Relaxed structures from a DFT study of the etch step (*Si)3Si• + NF3(g) → (*Si)3SiF + NF2(g) (the dangling bond taking F from NF3) on Si(111), with one F on each top Si atom

They can include metastable forms and reference structures, such as a clean host or a free molecule. Learned potentials proposed many of the starting structures, and made any amorphous part.

A slab (F11H9NSi54, net moment 1 μB), relaxed in r2SCAN+rVV10 with the first 27 atoms held:
75
Lattice="11.531 0 0 -5.7655 9.9861 0 0 0 27.5" pbc="T T F"
H 1.922 1.11 6
H 5.765 1.11 6
H 9.609 1.11 6
H 0 4.438 6
H 3.844 4.438 6
H 7.687 4.438 6
H -1.922 7.767 6
H 1.922 7.767 6
H 5.766 7.767 6
Si 1.922 1.11 7.495
Si 5.765 1.11 7.495
Si 9.609 1.11 7.495
Si 0 4.438 7.495
Si 3.844 4.438 7.495
Si 7.687 4.438 7.495
Si -1.922 7.767 7.495
Si 1.922 7.767 7.495
Si 5.766 7.767 7.495
Si 0 0 8.28
Si 3.844 0 8.28
Si 7.687 0 8.28
Si -1.922 3.329 8.28
Si 1.922 3.329 8.28
Si 5.766 3.329 8.28
Si -3.844 6.657 8.28
Si 0 6.657 8.28
Si 3.844 6.657 8.28
Si 7.689 0 10.629
Si 11.53 0 10.629
Si -1.921 3.329 10.629
Si 1.924 3.332 10.633
Si 5.764 3.332 10.633
Si -3.842 6.657 10.625
Si -0.001 6.657 10.625
Si 3.844 6.654 10.634
Si -1.921 9.985 10.62
Si 0.002 2.22 11.413
Si 3.845 2.211 11.412
Si 7.687 2.22 11.413
Si -1.921 5.548 11.413
Si 1.916 5.553 11.422
Si 5.773 5.552 11.422
Si -3.841 8.876 11.404
Si -0.001 8.876 11.405
Si 3.845 8.874 11.418
Si 0 2.218 13.769
Si 3.845 2.213 13.768
Si 7.688 2.218 13.769
Si -1.922 5.546 13.77
Si 1.923 5.547 13.783
Si 5.766 5.547 13.784
Si -3.841 8.877 13.756
Si -0.002 8.876 13.757
Si 3.844 8.874 13.777
Si 1.922 1.107 14.525
Si 5.768 1.107 14.525
Si 9.61 1.109 14.528
Si 0.001 4.435 14.533
Si 3.844 4.429 14.455
Si 7.689 4.435 14.533
Si -1.921 7.766 14.521
Si 1.916 7.771 14.529
Si 5.774 7.771 14.529
F 1.922 1.104 16.129
F 5.77 1.104 16.129
F 9.611 1.11 16.132
F -0.003 4.429 16.137
F 7.695 4.429 16.137
F -1.922 7.772 16.124
F 1.878 7.804 16.135
F 5.814 7.806 16.134
N 3.852 6.119 17.312
F 2.787 5.322 17.698
F 4.936 5.34 17.685
F 3.85 7.086 18.279

A slab (F11H9NSi54, net moment 1 μB), relaxed in r2SCAN+rVV10 with the first 27 atoms held:
75
Lattice="11.531 0 0 -5.7655 9.9861 0 0 0 27.5" pbc="T T F"
H 1.922 1.11 6
H 5.765 1.11 6
H 9.609 1.11 6
H 0 4.438 6
H 3.844 4.438 6
H 7.687 4.438 6
H -1.922 7.767 6
H 1.922 7.767 6
H 5.766 7.767 6
Si 1.922 1.11 7.495
Si 5.765 1.11 7.495
Si 9.609 1.11 7.495
Si 0 4.438 7.495
Si 3.844 4.438 7.495
Si 7.687 4.438 7.495
Si -1.922 7.767 7.495
Si 1.922 7.767 7.495
Si 5.766 7.767 7.495
Si 0 0 8.28
Si 3.844 0 8.28
Si 7.687 0 8.28
Si -1.922 3.329 8.28
Si 1.922 3.329 8.28
Si 5.766 3.329 8.28
Si -3.844 6.657 8.28
Si 0 6.657 8.28
Si 3.844 6.657 8.28
Si 0.001 -0.001 10.627
Si 7.688 0.005 10.631
Si 1.925 3.332 10.629
Si 5.768 3.327 10.634
Si 9.605 3.326 10.631
Si -3.842 6.659 10.625
Si 0 6.657 10.624
Si 3.843 6.654 10.629
Si -1.922 9.984 10.625
Si 0.002 2.22 11.406
Si 3.845 2.214 11.412
Si 7.688 2.219 11.442
Si -1.92 5.548 11.406
Si 5.77 5.55 11.412
Si 1.918 5.55 11.42
Si -3.842 8.876 11.413
Si 0.001 8.875 11.406
Si 3.844 8.874 11.406
Si 0.004 2.22 13.758
Si 3.842 2.224 13.769
Si 7.689 2.218 13.813
Si -1.919 5.549 13.759
Si 1.924 5.547 13.782
Si 5.761 5.547 13.768
Si -3.843 8.876 13.769
Si 0.001 8.873 13.758
Si 3.844 8.873 13.758
Si 1.923 1.111 14.524
Si 5.752 1.1 14.53
Si 9.627 1.099 14.526
Si -0.001 4.435 14.526
Si 3.846 4.437 14.481
Si 7.688 4.454 14.53
Si -1.919 7.766 14.521
Si 1.924 7.77 14.526
Si 5.764 7.765 14.524
F 1.918 1.117 16.128
F 5.69 1.06 16.133
F 9.696 1.059 16.129
F -0.013 4.425 16.13
F 7.692 4.528 16.133
F -1.914 7.763 16.124
F 1.927 7.785 16.13
F 5.757 7.766 16.127
N 7.708 2.208 17.725
F 7.715 0.969 18.33
F 8.786 2.824 18.325
F 6.644 2.825 18.355

A slab (F11H9NSi54, net moment 1 μB), relaxed in r2SCAN+rVV10 with the first 27 atoms held:
75
Lattice="11.531 0 0 -5.7655 9.9861 0 0 0 27.5" pbc="T T F"
H 1.922 1.11 6
H 5.765 1.11 6
H 9.609 1.11 6
H 0 4.438 6
H 3.844 4.438 6
H 7.687 4.438 6
H -1.922 7.767 6
H 1.922 7.767 6
H 5.766 7.767 6
Si 1.922 1.11 7.495
Si 5.765 1.11 7.495
Si 9.609 1.11 7.495
Si 0 4.438 7.495
Si 3.844 4.438 7.495
Si 7.687 4.438 7.495
Si -1.922 7.767 7.495
Si 1.922 7.767 7.495
Si 5.766 7.767 7.495
Si 0 0 8.28
Si 3.844 0 8.28
Si 7.687 0 8.28
Si -1.922 3.329 8.28
Si 1.922 3.329 8.28
Si 5.766 3.329 8.28
Si -3.844 6.657 8.28
Si 0 6.657 8.28
Si 3.844 6.657 8.28
Si 0 0 10.629
Si 7.688 0 10.628
Si -1.921 3.328 10.629
Si 1.924 3.331 10.632
Si 5.764 3.33 10.632
Si -3.842 6.658 10.626
Si -0.001 6.659 10.624
Si 3.845 6.654 10.632
Si -1.924 9.983 10.624
Si 0.002 2.219 11.413
Si 3.844 2.211 11.411
Si 7.687 2.219 11.413
Si -1.92 5.548 11.41
Si 5.773 5.55 11.421
Si 1.917 5.552 11.418
Si -3.843 8.875 11.414
Si -0.001 8.877 11.409
Si 3.845 8.874 11.413
Si 0 2.218 13.769
Si 3.843 2.215 13.768
Si 7.689 2.217 13.768
Si -1.919 5.548 13.765
Si 1.922 5.55 13.778
Si 5.766 5.542 13.782
Si -3.846 8.873 13.771
Si -0.002 8.878 13.763
Si 3.845 8.875 13.769
Si 1.922 1.108 14.528
Si 5.766 1.11 14.526
Si 9.611 1.107 14.527
Si 0.003 4.436 14.529
Si 3.841 4.431 14.459
Si 7.694 4.434 14.529
Si -1.921 7.766 14.524
Si 1.92 7.772 14.527
Si 5.763 7.763 14.534
F 1.925 1.113 16.133
F 5.765 1.114 16.131
F 9.611 1.106 16.131
F 0.005 4.433 16.134
F 7.72 4.428 16.133
F -1.916 7.765 16.128
F 1.908 7.796 16.131
F 5.762 7.772 16.138
F 3.45 5.94 17.54
F 5.316 4.873 17.558
N 4.012 4.767 18.025
F 4.166 5.059 19.354

A slab (F11H9NSi54, net moment 1 μB), relaxed in r2SCAN+rVV10 with the first 27 atoms held:
75
Lattice="11.531 0 0 -5.7655 9.9861 0 0 0 27.5" pbc="T T F"
H 1.922 1.11 6
H 5.765 1.11 6
H 9.609 1.11 6
H 0 4.438 6
H 3.844 4.438 6
H 7.687 4.438 6
H -1.922 7.767 6
H 1.922 7.767 6
H 5.766 7.767 6
Si 1.922 1.11 7.495
Si 5.765 1.11 7.495
Si 9.609 1.11 7.495
Si 0 4.438 7.495
Si 3.844 4.438 7.495
Si 7.687 4.438 7.495
Si -1.922 7.767 7.495
Si 1.922 7.767 7.495
Si 5.766 7.767 7.495
Si 0 0 8.28
Si 3.844 0 8.28
Si 7.687 0 8.28
Si -1.922 3.329 8.28
Si 1.922 3.329 8.28
Si 5.766 3.329 8.28
Si -3.844 6.657 8.28
Si 0 6.657 8.28
Si 3.844 6.657 8.28
Si -0.001 0.002 10.629
Si 3.845 -0.001 10.625
Si 7.688 0 10.629
Si -1.92 3.327 10.629
Si 1.925 3.33 10.634
Si 5.762 3.328 10.633
Si -3.843 6.657 10.62
Si 0 6.658 10.625
Si 3.842 6.654 10.632
Si 0.003 2.22 11.42
Si 3.843 2.212 11.423
Si 7.687 2.219 11.413
Si -1.922 5.549 11.402
Si 1.916 5.55 11.423
Si 5.772 5.55 11.412
Si -3.842 8.874 11.402
Si 0.001 8.876 11.412
Si 3.845 8.875 11.413
Si 0.003 2.22 13.78
Si 3.845 2.223 13.786
Si 7.689 2.219 13.769
Si 1.925 5.546 13.785
Si 5.769 5.549 13.769
Si -1.923 5.55 13.753
Si -3.841 8.873 13.753
Si 0.002 8.877 13.768
Si 3.845 8.877 13.769
Si 1.924 1.099 14.528
Si 5.769 1.11 14.531
Si 9.611 1.109 14.529
Si -0.007 4.444 14.528
Si 3.853 4.443 14.472
Si 7.691 4.439 14.523
Si -1.921 7.766 14.518
Si 1.925 7.767 14.531
Si 5.77 7.768 14.523
F 1.916 1.038 16.132
F 5.776 1.107 16.136
F 9.608 1.107 16.133
F 7.698 4.441 16.127
F -0.063 4.466 16.132
F -1.927 7.762 16.121
F 1.927 7.774 16.135
F 5.775 7.772 16.127
F 2.494 3.655 17.163
N 1.578 3.127 18.098
F 2.409 2.371 18.885
F 1.349 4.222 18.892
